Relaxed structures from a DFT study of Si on Mo's site in free-standing monolayer 2H-MoS2

They can include metastable forms and reference structures, such as a clean host or a free molecule. Learned potentials proposed many of the starting structures, and made any amorphous part.

A slab (Mo35S72Si, charge +2), relaxed in r2SCAN+rVV10:
108
Lattice="19.0338 0 0 -9.5169 16.4837 0 0 0 19" pbc="T T F"
S 7.715 15.443 7.718
S 6.261 12.725 7.824
S 4.634 15.542 7.823
S 9.503 1.836 7.946
S 12.674 1.847 7.905
S 15.901 1.872 7.893
S 11.103 4.585 7.936
S 14.283 4.592 7.933
S 6.343 7.311 7.947
S 9.523 7.322 7.936
S 12.697 7.33 7.936
S 4.737 10.037 7.922
S 1.567 10.051 7.949
S 7.937 10.051 7.906
S 11.118 10.072 7.933
S -0.029 12.815 7.949
S 3.119 12.79 7.897
S 9.573 12.834 7.894
S 1.544 15.566 7.922
S 6.343 1.837 7.996
S 1.603 4.527 8.033
S -1.552 4.586 7.991
S 4.762 4.574 7.996
S 7.931 4.578 7.956
S -3.165 7.322 7.961
S 0.007 7.307 7.984
S 3.168 7.303 7.969
S -4.758 10.081 7.961
S -1.594 10.069 7.962
S -6.322 12.847 7.991
S -3.186 12.836 7.984
S -4.795 15.607 8.033
S -1.608 15.575 7.969
S 3.185 1.839 8.057
S -0.028 1.677 8.226
S -8.079 15.62 8.226
Mo 7.847 13.693 9.303
Mo 6.266 16.432 9.302
Mo 4.734 13.722 9.41
Mo 9.515 0.004 9.506
Mo 12.672 0.006 9.452
Mo 11.106 2.747 9.487
Mo 14.277 2.739 9.462
Mo 7.946 2.758 9.526
Mo 6.362 5.502 9.526
Mo 9.524 5.498 9.5
Mo 12.693 5.499 9.494
Mo 15.858 5.486 9.518
Mo -1.586 8.242 9.525
Mo 1.591 8.237 9.526
Mo 4.761 8.237 9.506
Mo 7.933 8.244 9.487
Mo 11.11 8.242 9.494
Mo 14.272 8.239 9.508
Mo -3.172 10.989 9.525
Mo -0.005 10.986 9.511
Mo 3.164 10.982 9.481
Mo 6.342 10.971 9.452
Mo 9.511 10.993 9.463
Mo 12.681 10.99 9.519
Mo -1.588 13.742 9.526
Mo 1.576 13.732 9.481
Mo 6.359 0.007 9.557
Mo -1.601 2.812 9.576
Mo 4.79 2.765 9.581
Mo 0.016 5.489 9.564
Mo 3.186 5.503 9.557
Mo -7.883 13.69 9.577
Mo -4.756 13.753 9.564
Mo 3.213 0.058 9.656
Mo 1.657 2.753 9.656
Si 0.418 0.241 9.966
S 8.035 15.628 10.736
S 12.698 1.824 11.026
S 15.849 1.76 10.989
S 11.112 4.578 11.05
S 14.262 4.554 11.05
S 9.521 7.333 11.05
S 4.765 10.088 11.037
S 7.929 10.084 11.027
S 3.185 12.828 11.017
S 9.449 12.844 10.99
S 6.343 12.851 10.959
S 1.602 15.566 11.037
S 4.785 15.551 10.958
S 6.397 1.844 11.113
S 9.542 1.836 11.066
S -1.603 4.623 11.116
S 4.796 4.617 11.113
S 7.957 4.593 11.078
S -3.184 7.326 11.071
S 0.003 7.345 11.094
S 6.361 7.345 11.066
S 12.684 7.323 11.06
S 3.189 7.35 11.091
S -4.764 10.062 11.071
S -1.584 10.075 11.079
S 1.594 10.084 11.064
S 11.075 10.073 11.05
S -6.315 12.783 11.117
S -3.154 12.813 11.094
S 0.014 12.822 11.064
S -1.557 15.569 11.091
S 3.258 1.881 11.205
S 1.619 4.622 11.152
S -4.704 15.574 11.152
S -0.013 1.942 11.281
S -7.842 15.501 11.282

A slab (Mo35S72Si, charge +2, net moment 2 μB), relaxed in r2SCAN+rVV10:
108
Lattice="19.0338 0 0 -9.5169 16.4837 0 0 0 19" pbc="T T F"
S 6.294 12.748 7.843
S 4.648 15.539 7.831
S 7.758 15.466 7.758
S 9.507 1.834 7.936
S 12.676 1.842 7.899
S 15.908 1.875 7.888
S 7.929 4.577 7.948
S 11.104 4.584 7.928
S 14.283 4.591 7.925
S -3.168 7.33 7.95
S 6.346 7.315 7.938
S 9.524 7.319 7.93
S 12.695 7.328 7.932
S 4.742 10.045 7.916
S 7.937 10.049 7.911
S 1.571 10.061 7.94
S 11.122 10.066 7.936
S -0.024 12.816 7.939
S 3.13 12.795 7.896
S 9.566 12.803 7.916
S 1.552 15.568 7.918
S 3.167 1.833 8.048
S 6.339 1.837 7.98
S -1.56 4.605 7.971
S 1.6 4.573 8.002
S 4.763 4.575 7.982
S 0.005 7.321 7.972
S 3.171 7.317 7.959
S -4.758 10.079 7.953
S -1.596 10.074 7.952
S -6.344 12.84 7.985
S -3.19 12.832 7.975
S -4.787 15.581 8.009
S -1.606 15.572 7.96
S -0.008 1.736 8.21
S -8.118 15.637 8.226
Mo 6.282 16.425 9.3
Mo 4.739 13.722 9.418
Mo 7.887 13.672 9.36
Mo 6.35 0.009 9.54
Mo 9.515 0.004 9.497
Mo 12.678 0.007 9.452
Mo 11.106 2.746 9.48
Mo 14.277 2.736 9.453
Mo 7.946 2.75 9.513
Mo -3.175 5.498 9.508
Mo 0.011 5.501 9.549
Mo 3.189 5.51 9.542
Mo 6.356 5.503 9.515
Mo 9.524 5.494 9.493
Mo 12.694 5.496 9.486
Mo -1.588 8.247 9.515
Mo 1.59 8.248 9.515
Mo 4.763 8.242 9.497
Mo 7.936 8.235 9.484
Mo 11.108 8.235 9.492
Mo 14.272 8.239 9.502
Mo -6.343 10.984 9.517
Mo -3.175 10.989 9.517
Mo -0.005 10.989 9.502
Mo 3.168 10.984 9.476
Mo 6.335 10.97 9.455
Mo 9.516 10.971 9.477
Mo -1.586 13.739 9.515
Mo 1.576 13.734 9.475
Mo 3.235 0.013 9.624
Mo -1.602 2.837 9.56
Mo 1.64 2.827 9.625
Mo 4.775 2.758 9.562
Mo -4.766 13.742 9.553
Mo 11.123 13.681 9.579
Si 0.289 0.183 9.94
S 8.022 15.613 10.793
S 12.7 1.825 11.022
S 15.859 1.771 10.976
S 11.112 4.575 11.043
S 14.264 4.554 11.039
S 9.521 7.324 11.048
S 4.762 10.085 11.036
S 7.92 10.069 11.029
S 3.183 12.828 11.015
S 6.336 12.833 10.977
S 9.453 12.802 11.022
S 1.601 15.568 11.031
S 4.791 15.555 10.961
S 6.386 1.843 11.097
S 9.54 1.834 11.057
S -1.608 4.637 11.109
S 4.792 4.61 11.098
S 7.952 4.588 11.065
S 1.616 4.657 11.142
S -3.184 7.332 11.065
S 6.359 7.342 11.059
S 12.686 7.317 11.053
S 0.001 7.355 11.082
S 3.189 7.357 11.078
S -4.759 10.059 11.069
S -1.585 10.078 11.07
S 1.594 10.089 11.057
S 11.09 10.059 11.054
S -6.326 12.779 11.116
S -3.157 12.813 11.083
S 0.013 12.823 11.056
S -4.701 15.56 11.136
S -1.562 15.569 11.075
S 3.226 1.866 11.16
S 0.002 1.952 11.234
S -7.86 15.53 11.242

A slab (Mo35S72Si, charge +2), relaxed in r2SCAN+rVV10:
108
Lattice="19.0338 0 0 -9.5169 16.4837 0 0 0 19" pbc="T T F"
S 9.516 1.828 7.746
S 12.689 1.822 7.716
S 15.893 1.814 7.685
S -1.579 4.638 7.722
S 1.633 4.638 7.747
S 11.108 4.576 7.735
S 14.284 4.584 7.716
S -3.176 7.347 7.743
S 12.692 7.329 7.746
S 0.005 7.355 7.745
S 6.314 12.748 7.743
S 3.148 12.801 7.744
S 4.71 15.532 7.719
S 1.565 15.56 7.742
S 3.19 1.784 7.844
S 6.344 1.824 7.793
S 0.06 1.955 7.793
S 4.776 4.58 7.772
S 7.939 4.572 7.755
S 3.182 7.341 7.756
S 6.353 7.321 7.759
S 9.527 7.322 7.755
S -4.772 10.096 7.781
S -1.605 10.093 7.765
S 1.572 10.081 7.755
S 4.749 10.057 7.756
S 7.938 10.057 7.77
S 11.109 10.077 7.792
S -3.221 12.849 7.816
S -0.027 12.826 7.764
S 9.567 12.83 7.842
S 7.85 15.45 7.785
S -1.613 15.568 7.781
S -6.389 12.876 7.871
S -4.829 15.58 7.872
S -8.362 15.815 8.377
Mo -1.555 2.793 9.238
Mo 6.32 16.434 9.234
Mo 9.517 0.002 9.312
Mo 7.952 2.748 9.321
Mo 11.118 2.742 9.289
Mo 14.294 2.736 9.256
Mo 1.632 2.841 9.322
Mo -3.175 5.503 9.288
Mo 0.015 5.526 9.3
Mo 3.198 5.525 9.324
Mo 6.363 5.496 9.319
Mo 9.53 5.487 9.304
Mo 12.701 5.484 9.289
Mo 4.762 8.24 9.318
Mo 7.938 8.225 9.319
Mo 11.113 8.224 9.321
Mo 14.273 8.241 9.313
Mo -1.588 8.251 9.309
Mo 1.587 8.254 9.313
Mo -3.181 10.992 9.343
Mo -0.011 10.995 9.319
Mo 3.162 10.982 9.312
Mo 6.331 10.951 9.322
Mo -1.593 13.743 9.342
Mo 1.577 13.733 9.308
Mo 4.738 13.708 9.297
Mo 7.869 13.65 9.316
Mo 3.163 16.482 9.286
Mo 6.349 0.003 9.369
Mo 4.775 2.764 9.354
Mo 9.51 10.966 9.352
Mo 12.688 10.984 9.368
Mo -4.784 13.752 9.417
Mo 3.23 0.028 9.515
Mo 11.11 13.672 9.513
Si -9.317 16.374 10.238
S 12.716 1.833 10.834
S 15.898 1.809 10.773
S -1.581 4.589 10.833
S 14.287 4.554 10.835
S 4.753 15.559 10.83
S 9.548 1.836 10.866
S 0.045 1.923 10.917
S 3.213 1.906 10.947
S 6.382 1.856 10.902
S 4.785 4.613 10.89
S 7.956 4.58 10.873
S 11.123 4.567 10.851
S 1.6 4.652 10.886
S -3.172 7.32 10.86
S -0.002 7.342 10.868
S 3.176 7.349 10.88
S 6.352 7.322 10.877
S 9.528 7.304 10.873
S 12.7 7.297 10.866
S -4.748 10.044 10.898
S 7.914 10.034 10.889
S 11.099 10.029 10.901
S -1.585 10.068 10.882
S 1.578 10.078 10.875
S 4.741 10.059 10.878
S -3.156 12.811 10.919
S 0.005 12.822 10.881
S 3.158 12.815 10.867
S 6.288 12.773 10.883
S 9.472 12.751 10.944
S 7.877 15.484 10.909
S -1.555 15.574 10.898
S 1.592 15.57 10.859
S -6.309 12.746 10.997
S -4.676 15.575 10.998
S -7.745 15.46 11.315

A slab (Mo35S72Si, charge +2), relaxed in r2SCAN+rVV10:
108
Lattice="19.0338 0 0 -9.5169 16.4837 0 0 0 19" pbc="T T F"
S 6.354 1.835 7.943
S 9.518 1.833 7.939
S 12.683 1.835 7.941
S -1.588 4.614 7.92
S 1.592 4.614 7.92
S 4.767 4.584 7.943
S 7.934 4.58 7.944
S 11.102 4.58 7.943
S 14.27 4.584 7.942
S -3.174 7.332 7.942
S 0.002 7.333 7.946
S 3.177 7.332 7.943
S 6.347 7.325 7.939
S 9.518 7.324 7.943
S 12.689 7.325 7.939
S -4.753 10.068 7.942
S -1.583 10.074 7.94
S 1.586 10.074 7.939
S 4.756 10.067 7.942
S 7.931 10.065 7.942
S 11.105 10.065 7.942
S -6.314 12.8 7.92
S -3.164 12.817 7.946
S 0.002 12.818 7.94
S 3.167 12.817 7.945
S 6.318 12.799 7.92
S -4.724 15.554 7.92
S -1.578 15.568 7.943
S 1.581 15.568 7.942
S 4.727 15.553 7.919
S 0.002 1.806 8.01
S 3.173 1.831 7.957
S 15.864 1.831 7.956
S 9.519 12.823 7.957
S -7.951 15.581 8.011
S 7.953 15.58 8.011
Si 0 -0.001 9.496
Mo 9.518 0.004 9.5
Mo 7.938 2.746 9.501
Mo 11.099 2.746 9.5
Mo -1.612 2.839 9.499
Mo 1.614 2.839 9.5
Mo 4.766 2.751 9.501
Mo 14.27 2.751 9.5
Mo -3.172 5.5 9.5
Mo 0.002 5.494 9.5
Mo 3.175 5.5 9.5
Mo 6.348 5.5 9.501
Mo 9.518 5.495 9.5
Mo 12.689 5.5 9.5
Mo -1.588 8.248 9.5
Mo 1.591 8.248 9.5
Mo 4.763 8.24 9.5
Mo 7.928 8.238 9.5
Mo 11.108 8.238 9.5
Mo 14.273 8.24 9.5
Mo -6.339 10.985 9.5
Mo -3.167 10.983 9.5
Mo 0.002 10.989 9.5
Mo 3.17 10.983 9.5
Mo 6.342 10.985 9.5
Mo 9.518 10.982 9.5
Mo -7.863 13.667 9.5
Mo -4.757 13.737 9.5
Mo -1.577 13.736 9.5
Mo 1.581 13.736 9.5
Mo 4.761 13.737 9.5
Mo 7.866 13.667 9.5
Mo -6.25 16.461 9.5
Mo -3.165 16.482 9.501
Mo 3.168 16.482 9.5
Mo 6.252 16.461 9.5
S 0.001 1.805 10.987
S 3.173 1.831 11.044
S 15.864 1.831 11.043
S 9.518 12.823 11.044
S -7.952 15.581 10.988
S 7.954 15.581 10.987
S 6.354 1.835 11.059
S 9.519 1.833 11.062
S 12.683 1.835 11.058
S -1.588 4.613 11.079
S 1.591 4.613 11.08
S 4.766 4.584 11.059
S 7.934 4.58 11.058
S 11.103 4.58 11.057
S 14.27 4.583 11.058
S -3.174 7.332 11.058
S 0.002 7.333 11.054
S 3.177 7.332 11.058
S 6.347 7.325 11.062
S 9.518 7.324 11.057
S 12.689 7.325 11.062
S -4.754 10.068 11.058
S -1.583 10.074 11.061
S 1.586 10.075 11.061
S 4.756 10.068 11.058
S 7.931 10.065 11.058
S 11.105 10.065 11.058
S -6.315 12.8 11.08
S -3.164 12.817 11.054
S 0.002 12.818 11.061
S 3.168 12.817 11.054
S 6.317 12.8 11.08
S -4.725 15.554 11.081
S -1.578 15.567 11.058
S 1.581 15.568 11.058
S 4.728 15.554 11.08

A slab (Mo35S72Si, charge +2, net moment 4 μB), relaxed in r2SCAN+rVV10:
108
Lattice="19.0338 0 0 -9.5169 16.4837 0 0 0 19" pbc="T T F"
S 7.786 15.484 7.788
S 9.506 1.834 7.947
S 12.68 1.841 7.924
S 15.882 1.872 7.923
S 11.103 4.583 7.943
S 14.282 4.594 7.945
S 6.342 7.315 7.947
S 9.521 7.323 7.943
S 12.694 7.328 7.947
S 4.745 10.05 7.93
S 1.572 10.058 7.948
S 7.935 10.06 7.924
S 11.12 10.071 7.945
S -0.02 12.815 7.948
S 3.139 12.801 7.914
S 6.296 12.763 7.86
S 9.563 12.817 7.923
S 1.559 15.567 7.93
S 4.685 15.554 7.86
S 3.16 1.824 8.043
S 6.334 1.832 7.981
S -1.57 4.587 7.978
S 1.583 4.566 7.997
S 4.754 4.569 7.981
S 7.926 4.575 7.958
S -3.168 7.327 7.961
S 0 7.314 7.979
S 3.167 7.31 7.966
S -4.756 10.076 7.961
S -1.593 10.069 7.962
S -6.329 12.83 7.979
S -3.182 12.826 7.979
S -4.771 15.571 7.998
S -1.602 15.57 7.966
S -0.022 1.699 8.203
S -8.056 15.614 8.203
Mo 4.744 13.728 9.435
Mo 7.885 13.691 9.367
Mo 6.283 16.466 9.367
Mo 6.35 0.001 9.541
Mo 9.516 0.004 9.503
Mo 7.936 2.748 9.517
Mo 11.103 2.748 9.491
Mo 14.267 2.751 9.482
Mo -3.172 5.502 9.521
Mo 3.176 5.498 9.541
Mo 6.348 5.498 9.517
Mo 9.52 5.496 9.5
Mo 12.69 5.496 9.499
Mo -1.59 8.242 9.521
Mo 1.587 8.242 9.519
Mo 4.762 8.238 9.503
Mo 7.931 8.241 9.491
Mo 11.105 8.241 9.499
Mo 14.274 8.24 9.51
Mo -6.337 10.985 9.521
Mo -3.173 10.985 9.521
Mo -0.003 10.987 9.508
Mo 3.167 10.983 9.485
Mo 6.336 10.98 9.468
Mo 9.516 10.979 9.482
Mo -1.585 13.737 9.519
Mo 1.578 13.735 9.485
Mo 3.16 16.48 9.468
Mo -1.619 2.814 9.572
Mo 1.623 2.818 9.613
Mo 4.773 2.755 9.558
Mo 0.002 5.495 9.552
Mo -7.889 13.673 9.572
Mo -4.756 13.737 9.552
Mo -6.264 16.48 9.613
Si 0.26 0.15 9.885
S 8.03 15.625 10.824
S 12.689 1.822 11.035
S 15.833 1.78 11.018
S 11.106 4.577 11.05
S 9.517 7.329 11.05
S 4.762 10.083 11.039
S 7.923 10.077 11.035
S 3.183 12.826 11.021
S 6.343 12.842 10.99
S 9.459 12.821 11.018
S 1.597 15.566 11.039
S 4.776 15.555 10.99
S 6.374 1.838 11.095
S 9.532 1.833 11.059
S 3.211 1.853 11.146
S -1.609 4.623 11.12
S 1.604 4.64 11.139
S 4.78 4.6 11.095
S 7.943 4.585 11.064
S 14.265 4.569 11.055
S -3.182 7.332 11.072
S 0 7.346 11.084
S 3.184 7.345 11.075
S 6.354 7.337 11.059
S 12.684 7.323 11.058
S -4.757 10.061 11.072
S -1.583 10.075 11.072
S 1.593 10.083 11.059
S 11.09 10.069 11.055
S -6.317 12.778 11.12
S -3.155 12.81 11.084
S 0.012 12.821 11.059
S -4.696 15.552 11.139
S -1.564 15.568 11.075
S 0.004 1.919 11.212
S -7.853 15.527 11.212

A slab (Mo35S72Si, net moment 2 μB), relaxed in r2SCAN+rVV10:
108
Lattice="19.0338 0 0 -9.5169 16.4837 0 0 0 19" pbc="T T F"
S 7.749 15.462 7.752
S 12.679 1.839 7.934
S 15.89 1.875 7.931
S 4.738 10.045 7.944
S 7.933 10.06 7.936
S 3.127 12.794 7.922
S 6.277 12.75 7.864
S 9.569 12.823 7.932
S 4.665 15.544 7.863
S 1.552 15.563 7.942
S 6.342 1.833 8.005
S 9.508 1.833 7.964
S 1.593 4.541 8.029
S -1.56 4.589 7.993
S 4.759 4.575 8.005
S 7.93 4.578 7.974
S 11.105 4.584 7.956
S 14.285 4.593 7.956
S -3.165 7.328 7.973
S 0.005 7.311 7.994
S 3.166 7.309 7.982
S 6.342 7.317 7.965
S 9.522 7.325 7.957
S 12.696 7.33 7.959
S -4.753 10.079 7.973
S -1.592 10.069 7.974
S 1.569 10.056 7.963
S 11.12 10.074 7.958
S -6.323 12.837 7.994
S -3.183 12.832 7.994
S -0.023 12.814 7.963
S -4.786 15.591 8.029
S -1.604 15.57 7.981
S 3.182 1.837 8.055
S -0.027 1.692 8.212
S -8.067 15.616 8.215
Mo 4.732 13.721 9.441
Mo 7.869 13.696 9.358
Mo 6.279 16.45 9.357
Mo 9.515 -0.001 9.521
Mo 11.106 2.747 9.506
Mo 14.271 2.745 9.49
Mo 7.943 2.752 9.537
Mo -3.168 5.502 9.532
Mo 6.356 5.502 9.537
Mo 9.523 5.498 9.517
Mo 12.693 5.498 9.513
Mo -4.757 8.242 9.523
Mo -1.586 8.243 9.536
Mo 1.588 8.241 9.537
Mo 4.757 8.239 9.522
Mo 7.933 8.244 9.508
Mo 11.108 8.244 9.514
Mo -6.336 10.989 9.533
Mo -3.17 10.988 9.536
Mo -0.005 10.986 9.524
Mo 3.162 10.981 9.501
Mo 6.33 10.976 9.48
Mo 9.513 10.986 9.492
Mo -1.585 13.738 9.536
Mo 1.574 13.731 9.5
Mo 3.154 16.477 9.478
Mo 3.226 0.041 9.642
Mo 6.356 0 9.562
Mo -1.61 2.815 9.584
Mo 1.648 2.771 9.642
Mo 4.784 2.762 9.583
Mo 0.009 5.493 9.569
Mo 3.178 5.503 9.562
Mo -7.883 13.682 9.585
Mo -4.754 13.744 9.569
Si 0.39 0.228 9.892
S 8.067 15.646 10.751
S 12.694 1.819 11.047
S 15.841 1.767 11.016
S 7.923 10.083 11.049
S 3.179 12.824 11.039
S 6.34 12.847 10.994
S 9.451 12.835 11.018
S 4.78 15.551 10.993
S 6.386 1.839 11.116
S 9.538 1.832 11.078
S -1.604 4.624 11.131
S 4.786 4.61 11.117
S 7.95 4.589 11.087
S 11.111 4.577 11.067
S 14.269 4.564 11.066
S -3.18 7.332 11.086
S 0.002 7.344 11.101
S 3.182 7.347 11.098
S 6.356 7.343 11.079
S 9.52 7.333 11.068
S 12.687 7.324 11.073
S -4.756 10.063 11.086
S -1.583 10.075 11.09
S 1.59 10.083 11.078
S 4.759 10.085 11.059
S 11.088 10.075 11.068
S -6.313 12.782 11.132
S -3.155 12.813 11.102
S 0.011 12.819 11.078
S -1.562 15.565 11.098
S 1.597 15.562 11.057
S -0.007 1.923 11.248
S 3.24 1.87 11.188
S 1.61 4.621 11.153
S -7.856 15.518 11.247
S -4.708 15.566 11.153

A slab (Mo35S72Si, net moment 2 μB), relaxed in r2SCAN+rVV10:
108
Lattice="19.0338 0 0 -9.5169 16.4837 0 0 0 19" pbc="T T F"
S 3.205 1.85 7.935
S 6.362 1.832 7.943
S 9.521 1.832 7.941
S 12.686 1.83 7.943
S -1.58 4.602 7.927
S 1.599 4.592 7.931
S 4.768 4.593 7.943
S 7.937 4.582 7.942
S 11.106 4.58 7.944
S 14.276 4.578 7.943
S -3.172 7.328 7.943
S 0.003 7.33 7.944
S 3.174 7.333 7.939
S 6.348 7.329 7.942
S 9.52 7.328 7.944
S 12.691 7.327 7.941
S -4.756 10.072 7.943
S -1.586 10.073 7.94
S 1.582 10.072 7.94
S 4.751 10.066 7.942
S 7.928 10.071 7.943
S 11.104 10.073 7.943
S -6.32 12.814 7.926
S -3.168 12.821 7.944
S -0.003 12.817 7.94
S 3.158 12.812 7.944
S 6.309 12.797 7.926
S 4.722 15.548 7.927
S -4.741 15.571 7.93
S -1.579 15.566 7.938
S 1.577 15.564 7.942
S 0.008 1.785 8.011
S 15.867 1.825 7.956
S 9.515 12.827 7.956
S -7.967 15.595 8.008
S 7.93 15.566 8.014
Si 0.052 0.029 9.495
Mo 3.237 0.038 9.496
Mo 9.516 -0.001 9.498
Mo 11.105 2.746 9.499
Mo 14.27 2.747 9.5
Mo -1.603 2.817 9.499
Mo 1.652 2.785 9.497
Mo 4.78 2.759 9.496
Mo 7.942 2.75 9.498
Mo -3.167 5.497 9.498
Mo 0.007 5.495 9.497
Mo 3.173 5.51 9.497
Mo 6.353 5.501 9.498
Mo 9.521 5.496 9.499
Mo 12.693 5.498 9.499
Mo -4.758 8.242 9.498
Mo -1.585 8.245 9.498
Mo 1.589 8.245 9.498
Mo 4.758 8.241 9.499
Mo 7.931 8.243 9.499
Mo 11.108 8.243 9.499
Mo -6.339 10.992 9.499
Mo -3.169 10.987 9.498
Mo -0.003 10.987 9.498
Mo 3.165 10.983 9.499
Mo 6.333 10.98 9.5
Mo 9.514 10.983 9.5
Mo -7.878 13.686 9.498
Mo -4.755 13.742 9.497
Mo -1.582 13.737 9.497
Mo 1.577 13.732 9.499
Mo 4.742 13.726 9.501
Mo 7.863 13.674 9.501
Mo -3.159 16.476 9.497
Mo 3.159 16.477 9.5
Mo 6.258 16.457 9.5
S 0.009 1.787 10.985
S 15.868 1.827 11.044
S 9.516 12.828 11.043
S -7.967 15.598 10.983
S 7.932 15.566 10.986
S 3.205 1.849 11.057
S 6.361 1.832 11.051
S 9.521 1.832 11.055
S 12.686 1.83 11.056
S -1.579 4.603 11.07
S 1.599 4.591 11.064
S 4.768 4.592 11.052
S 7.937 4.581 11.054
S 11.106 4.58 11.054
S 14.276 4.58 11.055
S -3.172 7.329 11.053
S 0.003 7.329 11.051
S 3.174 7.332 11.057
S 6.347 7.328 11.056
S 9.52 7.327 11.054
S 12.691 7.327 11.056
S -4.755 10.072 11.053
S -1.587 10.073 11.056
S 1.581 10.071 11.056
S 4.75 10.066 11.056
S 7.928 10.07 11.057
S 11.105 10.073 11.055
S -6.32 12.814 11.071
S -3.168 12.821 11.051
S -0.004 12.817 11.056
S 3.156 12.811 11.055
S 6.309 12.796 11.074
S 4.721 15.549 11.074
S -4.742 15.572 11.063
S -1.581 15.566 11.057
S 1.575 15.564 11.056

A slab (Mo35S72Si), relaxed in r2SCAN+rVV10:
108
Lattice="19.0338 0 0 -9.5169 16.4837 0 0 0 19" pbc="T T F"
S 7.762 15.467 7.768
S 12.672 1.836 7.922
S 15.891 1.883 7.912
S 14.284 4.589 7.95
S 4.735 10.045 7.937
S 7.927 10.054 7.924
S 6.279 12.745 7.861
S 3.125 12.792 7.914
S 9.575 12.813 7.914
S 4.659 15.544 7.859
S 1.551 15.561 7.937
S 6.345 1.834 8.003
S 9.507 1.832 7.961
S -1.557 4.579 7.993
S 1.601 4.557 8.019
S 4.762 4.578 8.004
S 7.93 4.577 7.971
S 11.104 4.583 7.95
S -3.164 7.326 7.966
S 0.005 7.311 7.99
S 3.167 7.312 7.979
S 6.341 7.316 7.962
S 9.523 7.323 7.951
S 12.696 7.329 7.951
S -4.755 10.08 7.966
S -1.594 10.069 7.97
S 1.568 10.056 7.96
S 11.118 10.073 7.951
S -6.335 12.846 7.995
S -3.184 12.832 7.99
S -0.024 12.813 7.959
S -4.775 15.591 8.018
S -1.602 15.569 7.978
S 3.191 1.843 8.053
S 0.004 1.719 8.19
S -8.044 15.634 8.192
Mo 7.889 13.706 9.346
Mo 6.301 16.452 9.338
Mo 4.728 13.717 9.436
Mo 11.108 2.746 9.501
Mo 14.269 2.733 9.478
Mo 7.946 2.753 9.535
Mo -3.167 5.497 9.524
Mo 6.358 5.504 9.536
Mo 9.524 5.497 9.513
Mo 12.694 5.497 9.506
Mo -4.759 8.241 9.517
Mo -1.587 8.242 9.531
Mo 1.588 8.243 9.534
Mo 4.757 8.242 9.518
Mo 7.934 8.244 9.501
Mo 11.108 8.242 9.506
Mo -6.339 10.992 9.525
Mo -3.173 10.988 9.531
Mo -0.007 10.985 9.521
Mo 3.161 10.983 9.496
Mo 6.331 10.972 9.471
Mo 9.503 10.987 9.48
Mo -1.585 13.737 9.533
Mo 1.576 13.729 9.495
Mo -0.001 16.482 9.517
Mo 3.153 16.481 9.471
Mo 3.238 0.032 9.63
Mo 6.359 -0.001 9.56
Mo 1.65 2.793 9.631
Mo 4.789 2.765 9.581
Mo 17.405 2.792 9.574
Mo 0.014 5.493 9.563
Mo 3.181 5.509 9.561
Mo -4.756 13.75 9.562
Mo 11.111 13.676 9.575
Si 0.422 0.248 9.853
S 8.066 15.643 10.734
S 12.694 1.816 11.042
S 15.843 1.774 11.016
S 7.919 10.082 11.042
S 3.179 12.824 11.036
S 9.457 12.824 11.022
S 6.348 12.85 10.98
S 4.791 15.554 10.978
S 6.388 1.839 11.115
S 9.541 1.831 11.074
S -1.603 4.61 11.113
S 4.788 4.612 11.116
S 7.953 4.59 11.085
S 11.113 4.577 11.061
S 14.269 4.556 11.055
S -3.181 7.327 11.079
S 0 7.342 11.097
S 6.357 7.346 11.075
S 9.522 7.333 11.062
S 12.687 7.323 11.067
S 3.183 7.352 11.097
S -4.761 10.064 11.08
S -1.586 10.073 11.085
S 1.59 10.084 11.074
S 4.76 10.089 11.053
S 11.083 10.076 11.056
S -6.33 12.791 11.113
S -3.16 12.813 11.096
S 0.011 12.818 11.074
S -1.56 15.564 11.096
S 1.601 15.561 11.052
S 0.007 1.921 11.232
S 3.239 1.869 11.176
S 1.612 4.63 11.152
S -7.858 15.533 11.231
S -4.705 15.564 11.15
